Relaxed crystal structures

Ba4CoO6 (R-3c), relaxed in r2SCAN:
{"group": "R-3c", "cell": {"a": 10.071, "c": 12.58}, "sites": [["Ba", "6a", 0, 0, 0.25], ["Ba", "18e", 0.3708, 0, 0.25], ["Co", "6b", 0, 0, 0], ["O", "36f", 0.0193, 0.1685, 0.4098]]}

Ra4CoO6 (R-3c), relaxed in r2SCAN:
{"group": "R-3c", "cell": {"a": 10.346, "c": 12.966}, "sites": [["Ra", "6a", 0, 0, 0.25], ["Ra", "18e", 0.3719, 0, 0.25], ["Co", "6b", 0, 0, 0], ["O", "36f", 0.0172, 0.1641, 0.4118]]}

Sr4CoO6 (R-3c), relaxed in r2SCAN:
{"group": "R-3c", "cell": {"a": 9.556, "c": 11.791}, "sites": [["Sr", "6a", 0, 0, 0.25], ["Sr", "18e", 0.3703, 0, 0.25], ["Co", "6b", 0, 0, 0], ["O", "36f", 0.0241, 0.1774, 0.4047]]}

Ca4CoO6 (R-3c), relaxed in r2SCAN:
{"group": "R-3c", "cell": {"a": 9.104, "c": 11.056}, "sites": [["Ca", "6a", 0, 0, 0.25], ["Ca", "18e", 0.369, 0, 0.25], ["Co", "6b", 0, 0, 0], ["O", "36f", 0.0291, 0.1844, 0.4005]]}

Ba4ThO6 (R-3c), relaxed in r2SCAN:
{"group": "R-3c", "cell": {"a": 10.79, "c": 13.125}, "sites": [["Ba", "6a", 0, 0, 0.25], ["Ba", "18e", 0.3486, 0, 0.25], ["Th", "6b", 0, 0, 0], ["O", "36f", 0.0301, 0.1873, 0.3955]]}
